Relaxed crystal structures

BaSrHf2N4 (R-3m), relaxed in r2SCAN:
{"group": "R-3m", "cell": {"a": 3.362, "c": 36.575}, "sites": [["Ba", "3a", 0, 0, 0], ["Sr", "3b", 0, 0, 0.5], ["Hf", "6c", 0, 0, 0.2472], ["N", "6c", 0, 0, 0.1181], ["N", "6c", 0, 0, 0.3879]]}

BaSrHf2N4 (P4/nmm), relaxed in r2SCAN:
{"group": "P4/nmm", "origin": 2, "cell": {"a": 4.081, "c": 16.637}, "sites": [["Ba", "2c", 0.25, 0.25, 0.9232], ["Sr", "2c", 0.25, 0.25, 0.4297], ["Hf", "2c", 0.25, 0.25, 0.2115], ["Hf", "2c", 0.25, 0.25, 0.6996], ["N", "2c", 0.25, 0.25, 0.0922], ["N", "2c", 0.25, 0.25, 0.5805], ["N", "4f", 0.75, 0.25, 0.2559]]}

BaSrHf2N4 (P21/m), relaxed in r2SCAN:
{"group": "P2_1/m", "cell": {"a": 8.165, "b": 4.077, "c": 8.288, "beta": 89.86}, "sites": [["Ba", "2e", 0.1276, 0.25, 0.8509], ["Sr", "2e", 0.6209, 0.25, 0.8556], ["Hf", "2e", 0.1296, 0.25, 0.4145], ["Hf", "2e", 0.6208, 0.25, 0.4069], ["N", "2e", 0.1393, 0.25, 0.1758], ["N", "2e", 0.6141, 0.25, 0.1673], ["N", "2e", 0.3766, 0.25, 0.5087], ["N", "2e", 0.8736, 0.25, 0.4909]]}

BaSrHf2N4 (Pbca), relaxed in r2SCAN:
{"group": "Pbca", "cell": {"a": 6.042, "b": 11.888, "c": 16.46}, "sites": [["Ba", "8c", 0.7376, -0.0037, 0.0701], ["Sr", "8c", 0.8518, 0.2748, 0.1945], ["Hf", "8c", 0.2264, 0.0106, 0.187], ["Hf", "8c", 0.3161, 0.2689, 0.0626], ["N", "8c", 0.6563, 0.277, 0.0444], ["N", "8c", 0.2028, 0.4286, 0.0816], ["N", "8c", 0.57, 0.451, 0.225], ["N", "8c", 0.2341, 0.1819, 0.1678]]}

BaSrHf2N4 (P4mm), relaxed in r2SCAN:
{"group": "P4mm", "cell": {"a": 4.087, "c": 8.286}, "sites": [["Ba", "1a", 0, 0, 0.848], ["Sr", "1b", 0.5, 0.5, 0.1426], ["Hf", "1a", 0, 0, 0.4083], ["Hf", "1b", 0.5, 0.5, 0.5863], ["N", "1a", 0, 0, 0.1691], ["N", "1b", 0.5, 0.5, 0.8257], ["N", "2c", 0.5, 0, 0.4972]]}

BaSrHf2N4 (Cmc21), relaxed in r2SCAN:
{"group": "Cmc2_1", "cell": {"a": 6.261, "b": 13.169, "c": 7.546}, "sites": [["Ba", "4a", 0, 0.0712, 0.05], ["Sr", "4a", 0, 0.4295, 0.8799], ["Hf", "4a", 0, 0.8182, 0.1133], ["Hf", "4a", 0, 0.6758, 0.8157], ["N", "4a", 0, 0.8326, 0.8494], ["N", "4a", 0, 0.6587, 0.0823], ["N", "8b", 0.2509, 0.9019, 0.2076]]}

BaSrHf2N4 (P21), relaxed in r2SCAN:
{"group": "P2_1", "cell": {"a": 6.409, "b": 7.487, "c": 6.763, "beta": 103.08}, "sites": [["Ba", "2a", 0.0731, 0, 0.1548], ["Sr", "2a", 0.4209, 0.7949, 0.8382], ["Hf", "2a", 0.1608, 0.5384, 0.3619], ["Hf", "2a", 0.3528, 0.2477, 0.6426], ["N", "2a", 0.1649, 0.0708, 0.7567], ["N", "2a", 0.2659, 0.286, 0.3319], ["N", "2a", 0.263, 0.507, 0.6726], ["N", "2a", 0.3308, 0.7045, 0.2142]]}

BaSrHf2N4 (P21/m), relaxed in r2SCAN:
{"group": "P2_1/m", "cell": {"a": 16.338, "b": 4.079, "c": 11.646, "beta": 134.63}, "sites": [["Ba", "2e", 0.989, 0.25, 0.849], ["Ba", "2e", 0.7338, 0.25, 0.8491], ["Sr", "2e", 0.2451, 0.25, 0.8573], ["Sr", "2e", 0.4893, 0.25, 0.857], ["Hf", "2e", 0.2681, 0.25, 0.4134], ["Hf", "2e", 0.5202, 0.25, 0.4109], ["Hf", "2e", 0.7677, 0.25, 0.4084], ["Hf", "2e", 0.015, 0.25, 0.4102], ["N", "2e", 0.1485, 0.25, 0.1751], ["N", "2e", 0.4056, 0.25, 0.1713], ["N", "2e", 0.647, 0.25, 0.168], ["N", "2e", 0.8894, 0.25, 0.1714], ["N", "2e", 0.436, 0.25, 0.497], ["N", "2e", 0.6884, 0.25, 0.499], ["N", "2e", 0.9391, 0.25, 0.5033], ["N", "2e", 0.1864, 0.25, 0.5005]]}

BaSrHf2N4 (P21/m), relaxed in r2SCAN:
{"group": "P2_1/m", "cell": {"a": 8.18, "b": 4.071, "c": 9.231, "beta": 116.15}, "sites": [["Ba", "2e", 0.0523, 0.25, 0.8488], ["Sr", "2e", 0.5507, 0.25, 0.8572], ["Hf", "2e", 0.3338, 0.25, 0.408], ["Hf", "2e", 0.8274, 0.25, 0.4133], ["N", "2e", 0.225, 0.25, 0.1692], ["N", "2e", 0.6999, 0.25, 0.1736], ["N", "2e", 0.6269, 0.25, 0.5061], ["N", "2e", 0.1217, 0.25, 0.4918]]}
